Relaxed structures: P4/nmm PbBrF(001) on I4/mmm Ca4Sb2O(001)

5 cells of PbBrF(001) on 4 of Ca4Sb2O(001), with [2-10] along [010]; the film is strained by +0.3% and +0.3% in the plane and −0.2% along its normal. The learned potential PET-MAD placed the film on the substrate, for up to three pairs of terminations. DFT then relaxed up to 6 Å on each side of the interface, with the rest of the substrate held and the rest of the film rigid, and the same atoms of each slab alone.

The interface (30 Br, 48 Ca, 30 F, 12 O, 30 Pb and 24 Sb atoms), relaxed in r2SCAN+rVV10:
174
Lattice="9.358 0 0 0 9.358 0 0 0 60.48" pbc="T T F"
Ca 0 0 7.652
Ca 4.679 0 7.652
Ca 0 4.679 7.652
Ca 4.679 4.679 7.652
Sb 2.336 2.341 7.887
Sb 7.015 2.341 7.887
Sb 2.336 7.02 7.887
Sb 7.015 7.02 7.887
O 0 4.677 10.12
O 4.679 4.677 10.12
O 0 9.356 10.12
O 4.679 9.356 10.12
Ca 0.001 2.338 10.178
Ca 4.68 2.338 10.178
Ca 2.338 4.676 10.177
Ca 7.017 4.676 10.177
Ca 0.001 7.017 10.178
Ca 4.68 7.017 10.178
Ca 2.338 9.355 10.177
Ca 7.017 9.355 10.177
Sb 2.339 2.339 12.445
Sb 7.019 2.339 12.445
Sb 2.339 7.019 12.445
Sb 7.019 7.019 12.445
Ca 0 0 12.867
Ca 4.679 0 12.867
Ca 0 4.679 12.867
Ca 4.679 4.679 12.867
Ca 2.339 2.339 15.621
Ca 7.019 2.339 15.621
Ca 2.339 7.019 15.621
Ca 7.019 7.019 15.621
Sb 0 0 16.043
Sb 4.679 0 16.043
Sb 0 4.679 16.043
Sb 4.679 4.679 16.043
Ca 2.339 0 18.307
Ca 7.019 0 18.307
Ca 0 2.339 18.307
O 2.339 2.339 18.307
Ca 4.679 2.339 18.307
O 7.019 2.339 18.307
Ca 2.339 4.679 18.307
Ca 7.019 4.679 18.307
Ca 0 7.019 18.307
O 2.339 7.019 18.307
Ca 4.679 7.019 18.307
O 7.019 7.019 18.307
Sb 0 0 20.571
Sb 4.679 0 20.571
Sb 0 4.679 20.571
Sb 4.679 4.679 20.571
Ca 2.339 2.339 20.993
Ca 7.019 2.339 20.993
Ca 2.339 7.019 20.993
Ca 7.019 7.019 20.993
Ca 0 0 23.747
Ca 4.679 0 23.747
Ca 0 4.679 23.747
Ca 4.679 4.679 23.747
Sb 2.339 2.339 24.169
Sb 7.019 2.339 24.169
Sb 2.339 7.019 24.169
Sb 7.019 7.019 24.169
Ca 2.338 0.001 26.435
Ca 2.33 4.682 26.437
Ca 4.673 7.017 26.434
Ca 9.354 7.025 26.439
O 4.685 0.007 26.486
O 9.347 0.014 26.493
Ca 0.023 2.345 26.46
Ca 4.645 2.339 26.458
O 4.678 4.671 26.491
Ca 7.009 4.711 26.46
O 9.341 4.676 26.499
Ca 7.016 9.333 26.457
Sb 2.331 2.339 28.679
Sb 2.333 7.02 28.651
Sb 7.01 7.028 28.679
Sb 7.002 2.347 28.789
Ca 4.579 4.708 29.073
Ca 0.012 4.772 29.078
Ca 0.08 9.341 29.079
Ca 4.645 9.271 29.074
Pb 6.943 2.37 31.815
Br 0.356 1.107 31.916
Br 4.17 3.664 31.914
Br 8.213 5.14 31.907
Br 5.656 8.954 31.923
Br 2.227 7.067 32.432
Pb 3.197 0.472 33.603
Pb 1.269 4.303 33.613
Pb 4.992 6.101 33.61
Pb 8.823 8.028 33.605
F 7.908 0.407 34.932
F 4.927 1.389 34.938
F 2.233 2.381 34.879
F 8.892 3.389 34.936
F 5.908 4.371 34.942
F 3.201 5.187 34.938
F 0.345 6.098 34.933
F 6.91 7.066 34.878
F 4.11 8.037 34.936
F 1.261 8.951 34.931
Pb 0.284 1.497 36.328
Pb 4.174 3.277 36.335
Pb 7.796 5.124 36.333
Pb 6.017 9.014 36.329
Pb 2.228 7.071 36.547
Br 3.165 0.517 37.564
Br 6.908 2.389 37.564
Br 1.293 4.26 37.564
Br 5.036 6.132 37.564
Br 8.779 8.003 37.564
Br 0.357 1.453 39.821
Br 4.1 3.325 39.821
Br 7.844 5.196 39.821
Br 2.229 7.068 39.821
Br 5.972 8.939 39.821
Pb 3.165 0.517 41.011
Pb 6.908 2.389 41.011
Pb 1.293 4.26 41.011
Pb 5.036 6.132 41.011
Pb 8.779 8.003 41.011
F 7.844 0.517 42.461
F 5.036 1.453 42.461
F 2.229 2.389 42.461
F 8.779 3.325 42.461
F 5.972 4.26 42.461
F 3.165 5.196 42.461
F 0.357 6.132 42.461
F 6.908 7.068 42.461
F 4.1 8.003 42.461
F 1.293 8.939 42.461
Pb 0.357 1.453 43.911
Pb 4.1 3.325 43.911
Pb 7.844 5.196 43.911
Pb 2.229 7.068 43.911
Pb 5.972 8.939 43.911
Br 3.165 0.517 45.101
Br 6.908 2.389 45.101
Br 1.293 4.26 45.101
Br 5.036 6.132 45.101
Br 8.779 8.003 45.101
Br 0.357 1.453 47.358
Br 4.1 3.325 47.358
Br 7.844 5.196 47.358
Br 2.229 7.068 47.358
Br 5.972 8.939 47.358
Pb 3.163 0.517 48.558
Pb 6.907 2.389 48.558
Pb 1.292 4.26 48.558
Pb 5.035 6.132 48.558
Pb 8.778 8.003 48.558
F 7.845 0.518 50.01
F 5.038 1.452 50.011
F 2.23 2.39 50.01
F 8.781 3.323 50.011
F 5.973 4.261 50.01
F 3.167 5.195 50.011
F 0.358 6.133 50.01
F 6.91 7.067 50.011
F 4.102 8.005 50.01
F 1.295 8.938 50.011
Pb 0.35 1.459 51.466
Pb 4.093 3.331 51.466
Pb 7.836 5.203 51.466
Pb 2.222 7.074 51.466
Pb 5.965 8.946 51.466
Br 3.171 0.514 52.736
Br 6.915 2.386 52.736
Br 1.3 4.258 52.736
Br 5.043 6.129 52.736
Br 8.786 8.001 52.736

The strained slab of P4/nmm PbBrF(001) alone (30 Br, 30 F and 30 Pb atoms), relaxed in r2SCAN+rVV10:
90
Lattice="9.358 0 0 0 9.358 0 0 0 33.6" pbc="T T F"
Br 0.3 1.477 6.569
Br 4.045 3.349 6.57
Br 7.788 5.221 6.571
Br 2.172 7.092 6.566
Br 5.917 8.964 6.567
Pb 3.101 0.548 7.823
Pb 6.845 2.419 7.824
Pb 1.23 4.29 7.824
Pb 4.973 6.163 7.823
Pb 8.717 8.034 7.824
F 7.786 0.543 9.262
F 4.977 1.48 9.261
F 2.171 2.415 9.261
F 8.72 3.354 9.262
F 5.914 4.286 9.262
F 3.105 5.225 9.262
F 0.3 6.157 9.261
F 6.849 7.097 9.261
F 4.042 8.03 9.262
F 1.234 8.969 9.262
Pb 0.297 1.48 10.706
Pb 4.04 3.351 10.705
Pb 7.783 5.224 10.705
Pb 2.168 7.095 10.706
Pb 5.912 8.966 10.706
Br 3.103 0.542 11.901
Br 6.847 2.414 11.901
Br 1.232 4.285 11.901
Br 4.975 6.157 11.901
Br 8.718 8.028 11.901
Br 0.296 1.478 14.157
Br 4.039 3.35 14.157
Br 7.782 5.221 14.157
Br 2.168 7.093 14.157
Br 5.911 8.964 14.157
Pb 3.103 0.542 15.348
Pb 6.847 2.414 15.348
Pb 1.232 4.285 15.348
Pb 4.975 6.157 15.348
Pb 8.718 8.028 15.348
F 7.782 0.542 16.798
F 4.975 1.478 16.798
F 2.168 2.414 16.798
F 8.718 3.35 16.798
F 5.911 4.285 16.798
F 3.103 5.221 16.798
F 0.296 6.157 16.798
F 6.847 7.093 16.798
F 4.039 8.028 16.798
F 1.232 8.964 16.798
Pb 0.296 1.478 18.248
Pb 4.039 3.35 18.248
Pb 7.782 5.221 18.248
Pb 2.168 7.093 18.248
Pb 5.911 8.964 18.248
Br 3.103 0.542 19.438
Br 6.847 2.414 19.438
Br 1.232 4.285 19.438
Br 4.975 6.157 19.438
Br 8.718 8.028 19.438
Br 0.296 1.478 21.694
Br 4.039 3.35 21.694
Br 7.782 5.221 21.694
Br 2.168 7.093 21.694
Br 5.911 8.964 21.694
Pb 3.102 0.542 22.895
Pb 6.846 2.414 22.895
Pb 1.231 4.285 22.895
Pb 4.974 6.157 22.895
Pb 8.717 8.028 22.895
F 7.784 0.543 24.347
F 4.977 1.477 24.348
F 2.169 2.415 24.347
F 8.72 3.349 24.348
F 5.912 4.286 24.347
F 3.106 5.22 24.348
F 0.297 6.158 24.347
F 6.849 7.092 24.348
F 4.04 8.03 24.347
F 1.234 8.963 24.348
Pb 0.289 1.485 25.803
Pb 4.032 3.356 25.803
Pb 7.775 5.228 25.803
Pb 2.161 7.099 25.803
Pb 5.904 8.971 25.803
Br 3.11 0.539 27.073
Br 6.853 2.411 27.073
Br 1.239 4.283 27.073
Br 4.982 6.154 27.073
Br 8.725 8.026 27.073
